Relaxed structures: R-3m Sr2NBr(10-14) on P63/mmc BN(0001)

2 cells of Sr2NBr(10-14) on 12 of BN(0001), with [1-210] along [1-210]; the film is strained by +1.1% and −4.3% in the plane and +0.9% along its normal. The learned potential PET-MAD placed the film on the substrate, for up to three pairs of terminations. DFT then relaxed up to 6 Å on each side of the interface, with the rest of the substrate held and the rest of the film rigid, and the same atoms of each slab alone.

The interface (72 B, 14 Br, 86 N and 28 Sr atoms), relaxed in r2SCAN+rVV10:
200
Lattice="-3.7534 -6.5011 0 7.5069 -4.3341 0 0 0 51.2" pbc="T T F"
N 2.519 -10.113 6.804
B 1.268 -9.39 6.805
B 3.77 -9.39 6.805
N -1.235 -7.946 6.804
N 1.268 -7.946 6.804
N 3.77 -7.946 6.804
B -2.486 -7.223 6.805
B 0.017 -7.223 6.805
B 2.519 -7.223 6.805
B 5.021 -7.223 6.805
N -2.486 -5.779 6.804
N 0.017 -5.779 6.804
N 2.519 -5.779 6.804
N 5.021 -5.779 6.804
B -1.234 -5.056 6.805
B 1.268 -5.056 6.805
B 3.77 -5.056 6.805
B 6.272 -5.056 6.805
N -1.235 -3.612 6.804
N 1.268 -3.612 6.804
N 3.77 -3.612 6.804
B 0.017 -2.889 6.805
B 2.519 -2.889 6.805
N 0.017 -1.444 6.804
N 3.744 -9.4 10.127
B 1.242 -7.955 10.128
B 3.744 -7.955 10.128
N -0.01 -7.233 10.127
N 2.493 -7.233 10.127
N 4.995 -7.233 10.127
B -2.512 -5.788 10.128
B -0.01 -5.788 10.128
B 2.493 -5.788 10.128
B 4.995 -5.788 10.128
N -1.261 -5.066 10.127
N 1.241 -5.066 10.127
N 3.744 -5.066 10.127
N 6.246 -5.066 10.127
B -1.261 -3.621 10.128
B 1.242 -3.621 10.128
B 3.744 -3.621 10.128
B 6.246 -3.621 10.128
N -0.01 -2.899 10.127
N 2.493 -2.899 10.127
N 4.995 -2.899 10.127
B -0.01 -1.454 10.128
B 2.493 -1.454 10.128
N 1.241 -0.732 10.127
B 3.753 -9.39 13.496
N 1.251 -7.946 13.496
N 3.753 -7.946 13.496
B 0 -7.224 13.496
B 2.502 -7.223 13.496
B 5.005 -7.223 13.496
N -2.502 -5.779 13.496
N 0 -5.779 13.496
N 2.502 -5.779 13.496
N 5.005 -5.779 13.496
B -1.251 -5.056 13.496
B 1.251 -5.056 13.496
B 3.753 -5.056 13.496
B 6.256 -5.056 13.496
N -1.251 -3.612 13.496
N 1.251 -3.612 13.496
N 3.753 -3.612 13.496
N 6.256 -3.612 13.496
B 0 -2.889 13.496
B 2.502 -2.889 13.496
B 5.005 -2.889 13.496
N 0 -1.445 13.496
N 2.502 -1.445 13.496
B 1.251 -0.722 13.496
N 3.753 -9.39 16.732
B 1.251 -7.946 16.732
B 3.753 -7.946 16.732
N 0 -7.224 16.732
N 2.502 -7.223 16.732
N 5.005 -7.223 16.732
B -2.502 -5.779 16.732
B 0 -5.779 16.732
B 2.502 -5.779 16.732
B 5.005 -5.779 16.732
N -1.251 -5.056 16.732
N 1.251 -5.056 16.732
N 3.753 -5.056 16.732
N 6.256 -5.056 16.732
B -1.251 -3.612 16.732
B 1.251 -3.612 16.732
B 3.753 -3.612 16.732
B 6.256 -3.612 16.732
N 0 -2.889 16.732
N 2.502 -2.889 16.732
N 5.005 -2.889 16.732
B 0 -1.445 16.732
B 2.502 -1.445 16.732
N 1.251 -0.722 16.732
N 2.509 -10.111 20.027
B 1.258 -9.389 20.03
B 3.761 -9.389 20.025
N -1.244 -7.945 20.027
N 1.258 -7.945 20.033
N 3.761 -7.944 20.026
B -2.495 -7.222 20.022
B 0.007 -7.223 20.03
B 2.51 -7.223 20.031
B 5.013 -7.223 20.023
N -2.495 -5.777 20.019
N 0.008 -5.778 20.025
N 2.51 -5.778 20.032
N 5.012 -5.778 20.026
B -1.243 -5.056 20.022
B 1.259 -5.055 20.028
B 3.761 -5.055 20.031
B 6.263 -5.055 20.025
N -1.243 -3.611 20.019
N 1.259 -3.611 20.025
N 3.761 -3.61 20.033
B 0.007 -2.888 20.022
B 2.51 -2.888 20.03
N 0.007 -1.443 20.019
B 2.51 -10.116 23.312
N 3.756 -9.392 23.272
B 3.761 -7.95 23.306
B -1.246 -7.946 23.307
N -2.498 -7.224 23.301
N 0.004 -7.224 23.327
N 5.01 -7.224 23.304
B -2.496 -5.779 23.293
B 0.003 -5.78 23.313
B 2.504 -5.777 23.344
B 5.013 -5.78 23.305
N -1.245 -5.057 23.276
N 1.255 -5.056 23.342
N 6.26 -5.055 23.273
B -1.243 -3.614 23.288
B 1.256 -3.609 23.313
N 0.006 -2.891 23.275
N 2.507 -2.888 23.328
B 0.005 -1.447 23.293
N 1.259 -9.393 23.448
B 1.253 -7.94 23.413
N 2.512 -7.223 23.365
N 3.76 -5.061 23.36
B 3.751 -3.613 23.409
Sr 3.514 -6.388 26.543
Br -2.571 -5.041 26.606
Sr 5.405 -3.146 26.586
Br -0.695 -1.792 26.606
N 1.219 -7.232 26.985
Sr 0.626 -4.72 27.029
N 3.097 -3.979 26.986
Sr 2.508 -1.473 27.019
Sr 1.069 -7.142 29.482
Sr 2.944 -3.893 29.482
Br 4.261 -6.82 29.609
N 0.472 -4.631 29.643
Br 6.137 -3.569 29.63
N 2.349 -1.381 29.641
Sr -1.96 -5.396 29.858
Sr -0.083 -2.145 29.858
Sr 0.403 -4.587 32.298
Sr 2.28 -1.336 32.298
N -2.047 -5.352 32.547
N -0.17 -2.101 32.547
Br 1.71 -7.515 32.55
Br 3.586 -4.264 32.55
Sr 4.891 -7.202 32.792
Sr 6.768 -3.952 32.792
Sr -2.106 -5.305 35.21
Sr -0.229 -2.054 35.21
N 4.828 -7.154 35.459
Br 1.077 -4.983 35.462
N 6.705 -3.903 35.459
Br 2.954 -1.732 35.462
Sr 2.382 -7.921 35.704
Sr 4.259 -4.67 35.704
Sr 4.769 -7.107 38.121
Sr 6.645 -3.857 38.121
N 2.319 -7.872 38.371
Br -1.431 -5.702 38.374
N 4.196 -4.622 38.371
Br 0.445 -2.451 38.374
Sr 1.75 -5.389 38.616
Sr 3.626 -2.138 38.616
Sr 2.219 -7.818 41.073
Sr 4.096 -4.567 41.073
Br 5.381 -7.475 41.282
N 1.664 -5.334 41.267
Br 7.258 -4.224 41.282
N 3.541 -2.083 41.267
Sr -0.803 -6.08 41.443
Sr 1.074 -2.829 41.443
N -0.984 -5.977 43.934
Sr 1.494 -5.236 43.928
N 0.892 -2.726 43.934
Sr 3.371 -1.985 43.928
Br 2.82 -8.165 44.384
Br 4.697 -4.915 44.384
Sr -1.402 -3.565 44.351
Sr 0.475 -0.314 44.351

The strained slab of R-3m Sr2NBr(10-14) alone (14 Br, 14 N and 28 Sr atoms), relaxed in r2SCAN+rVV10:
56
Lattice="-3.7534 -6.5011 0 7.5069 -4.3341 0 0 0 32" pbc="T T F"
Sr 3.536 -6.401 7.14
Br -2.57 -5.043 7.052
Sr 5.412 -3.15 7.14
Br -0.693 -1.792 7.052
N 1.227 -7.235 7.548
Sr 0.633 -4.725 7.547
N 3.103 -3.984 7.548
Sr 2.51 -1.474 7.547
Sr 1.052 -7.133 10.029
Sr 2.929 -3.883 10.029
Br 4.254 -6.815 10.167
N 0.456 -4.622 10.181
Br 6.13 -3.564 10.167
N 2.333 -1.372 10.181
Sr -1.97 -5.389 10.386
Sr -0.094 -2.138 10.386
Sr 0.383 -4.574 12.839
Sr 2.26 -1.324 12.839
Br 1.69 -7.503 13.091
N -2.067 -5.339 13.088
Br 3.567 -4.252 13.091
N -0.19 -2.089 13.088
Sr 4.871 -7.19 13.333
Sr 6.748 -3.939 13.333
Sr -2.126 -5.293 15.751
Sr -0.249 -2.042 15.751
N 4.808 -7.141 16
Br 1.058 -4.971 16.003
N 6.685 -3.891 16
Br 2.934 -1.72 16.003
Sr 2.362 -7.908 16.245
Sr 4.239 -4.658 16.245
Sr 4.749 -7.095 18.662
Sr 6.625 -3.844 18.662
N 2.299 -7.86 18.912
Br -1.451 -5.689 18.915
N 4.176 -4.609 18.912
Br 0.425 -2.439 18.915
Sr 1.73 -5.376 19.157
Sr 3.607 -2.126 19.157
Sr 2.199 -7.805 21.613
Sr 4.076 -4.555 21.613
Br 5.361 -7.462 21.823
N 1.644 -5.322 21.808
Br 7.238 -4.212 21.823
N 3.521 -2.071 21.808
Sr -0.823 -6.068 21.984
Sr 1.054 -2.817 21.984
N -1.004 -5.965 24.475
Sr 1.474 -5.224 24.469
N 0.873 -2.714 24.475
Sr 3.351 -1.973 24.469
Br 2.8 -8.153 24.925
Br 4.677 -4.902 24.925
Sr -1.422 -3.553 24.892
Sr 0.455 -0.302 24.892
